Relaxed crystal structures

MnVN2 (Cmcm), relaxed in r2SCAN:
{"group": "Cmcm", "cell": {"a": 2.823, "b": 5.004, "c": 10.082}, "sites": [["Mn", "4a", 0, 0, 0], ["V", "4c", 0, 0.2869, 0.25], ["N", "8f", 0, 0.3805, 0.629]]}

VMnB2 (P21/m), relaxed in r2SCAN:
{"group": "P2_1/m", "cell": {"a": 5.598, "b": 2.97, "c": 4.225, "beta": 89.41}, "sites": [["Mn", "2e", 0.1768, 0.25, 0.1257], ["V", "2e", 0.6695, 0.25, 0.3839], ["B", "2e", 0.0331, 0.25, 0.611], ["B", "2e", 0.5353, 0.25, 0.8949]]}
